Relaxed point defects in AlTi6Ge (P-6m2)

Each is one defect in a periodic cell, named by the atoms that it adds and removes. Nearby atoms may have rearranged, and its site needn't be the most stable one. Unless it was free, the lattice is the bulk crystal's, which may come from another functional.

One Ti vacancy (Al6Ge6Ti35, net moment 0.3 μB), relaxed in r2SCAN:
47
Lattice="0 -9.8843 0 -8.56 4.9421 0 14.2667 -24.7107 -9.21" pbc="T T T"
Ti 9.985 -32.105 -9.207
Ti 10.025 -27.221 -9.207
Ti 5.82 -24.866 -9.207
Ti 11.379 -24.764 -9.207
Al 8.563 -24.668 -9.205
Ti 8.501 -26.327 -6.968
Ti 7.077 -18.906 -6.982
Ti 4.264 -23.895 -6.902
Ti 7.137 -23.871 -6.901
Ti 9.936 -23.913 -6.89
Ge 2.838 -21.416 -6.917
Ti 5.701 -21.355 -6.905
Ge 8.56 -21.404 -6.918
Ti 4.266 -18.955 -6.896
Ti 10.019 -18.96 -6.907
Ti 2.854 -16.457 -6.9
Ge 5.695 -16.47 -6.861
Al 5.7 -19.752 -4.616
Ti -1.405 -17.267 -4.619
Ti 1.392 -17.273 -4.569
Ti 4.291 -17.255 -4.578
Ti 7.095 -17.279 -4.641
Ti -0.031 -14.858 -4.632
Ti 5.691 -14.861 -4.591
Al 2.836 -14.829 -4.594
Ti 1.451 -12.319 -4.619
Ti 4.229 -12.326 -4.605
Al -0.01 -9.878 -4.605
Ti 2.834 -9.923 -4.591
Ti 1.428 -13.985 -2.314
Ge -2.864 -11.537 -2.292
Ti -0.003 -11.475 -2.32
Ge 2.845 -11.519 -2.293
Ti -4.336 -9.086 -2.305
Ti -1.439 -9.072 -2.309
Ti -2.855 -6.572 -2.308
Ge -0.009 -6.581 -2.349
Ti -4.251 -4.139 -2.303
Ti -1.441 -4.128 -2.31
Ti 1.37 -9.025 -2.242
Ti 2.792 -6.56 -2.228
Ti -1.235 -7.433 -0.003
Ti -5.653 -4.956 -0.003
Al -2.795 -4.976 0
Ti -1.444 -2.479 -0.003
Al -0.036 -0.024 -0.005
Ti -7.104 2.528 -0.003

One Al vacancy (Al5Ge6Ti36), relaxed in r2SCAN:
47
Lattice="0 -9.8843 0 -8.56 4.9421 0 14.2667 -24.7107 -9.21" pbc="T T T"
Al 11.413 -29.653 -9.207
Ti 8.57 -26.333 -6.906
Ti 4.268 -23.91 -6.904
Ti 7.15 -23.908 -6.906
Ti 9.96 -23.89 -6.906
Ge 2.874 -21.403 -6.921
Ti 5.71 -21.385 -6.92
Ge 8.538 -21.404 -6.921
Ti 4.306 -18.963 -6.92
Ti 7.105 -18.958 -6.92
Ti 10.012 -18.944 -6.904
Ti 2.839 -16.452 -6.904
Ge 5.708 -16.499 -6.921
Al 5.707 -19.769 -4.618
Ti -1.4 -17.282 -4.605
Ti 1.381 -17.28 -4.601
Ti 4.326 -17.28 -4.609
Ti 7.107 -17.282 -4.605
Ti -0.007 -14.875 -4.609
Ti 5.714 -14.875 -4.601
Al 2.853 -14.826 -4.605
Ti 1.465 -12.325 -4.601
Ti 4.242 -12.325 -4.609
Al 0 -9.884 -4.592
Ti 2.853 -9.915 -4.605
Ti 1.438 -14.026 -2.306
Ge -2.831 -11.52 -2.289
Ti -0.003 -11.501 -2.29
Ge 2.832 -11.518 -2.289
Ti -4.306 -9.059 -2.306
Ti -1.398 -9.074 -2.29
Ti 1.401 -9.079 -2.29
Ti -2.864 -6.565 -2.304
Ge -0.001 -6.614 -2.289
Ti 2.867 -6.568 -2.306
Ti -4.253 -4.122 -2.304
Ti -1.443 -4.14 -2.304
Ti -1.402 -7.356 0
Ti -5.67 -4.992 0
Ti 0 -4.988 0
Ti -1.488 -2.478 0
Ti -7.158 -2.414 0
Ti -4.24 -2.448 0
Al -5.707 0 -0.003
Ti -2.89 -0.05 0
Ti -7.072 2.464 0
Ti -4.32 2.494 0

One Ge vacancy (Al6Ge5Ti36, net moment 0.6 μB), relaxed in r2SCAN:
47
Lattice="0 -9.8843 0 -8.56 4.9421 0 14.2667 -24.7107 -9.21" pbc="T T T"
Ti 12.86 -32.145 -9.196
Al 11.419 -29.663 -9.202
Ti 11.452 -24.772 -9.164
Al 8.581 -24.708 -9.19
Ti 7.152 -22.191 -9.206
Ti 8.601 -26.329 -6.905
Ti 4.265 -23.901 -6.904
Ti 7.13 -23.878 -6.903
Ti 9.991 -23.844 -6.907
Ge 2.855 -21.443 -6.91
Ge 8.526 -21.402 -6.909
Ti 5.593 -21.269 -6.913
Ti 7.111 -18.957 -6.91
Ti 10.008 -18.958 -6.911
Ti 2.773 -16.451 -6.907
Ti 5.728 -16.535 -6.903
Ti 2.89 -19.836 -4.657
Al 5.721 -19.75 -4.575
Ti -1.409 -17.255 -4.608
Ti 1.376 -17.275 -4.596
Ti 4.293 -17.31 -4.611
Ti 0.025 -14.867 -4.594
Ti 5.719 -14.891 -4.585
Al 2.866 -14.837 -4.611
Ti -1.419 -12.353 -4.58
Ti 1.505 -12.346 -4.589
Ti 4.272 -12.342 -4.586
Al 0.016 -9.876 -4.621
Ti -4.257 -4.115 -2.354
Ti 1.466 -14.017 -2.286
Ge -2.84 -11.526 -2.283
Ti 0.014 -11.494 -2.321
Ge 2.868 -11.526 -2.312
Ti -4.295 -9.085 -2.298
Ti -1.397 -9.06 -2.265
Ti 1.422 -9.084 -2.321
Ti -2.839 -6.556 -2.285
Ge 0.004 -6.595 -2.311
Ti 2.87 -6.545 -2.304
Ti -1.445 -4.134 -2.288
Al 0.016 -9.866 -0.037
Ti -5.677 -4.987 -0.018
Ti 0 -5.012 -0.003
Ti -7.121 -2.459 -0.03
Ti -4.209 -2.457 -0.019
Ti -1.433 -2.458 -0.014
Ti -4.34 2.479 -0.007
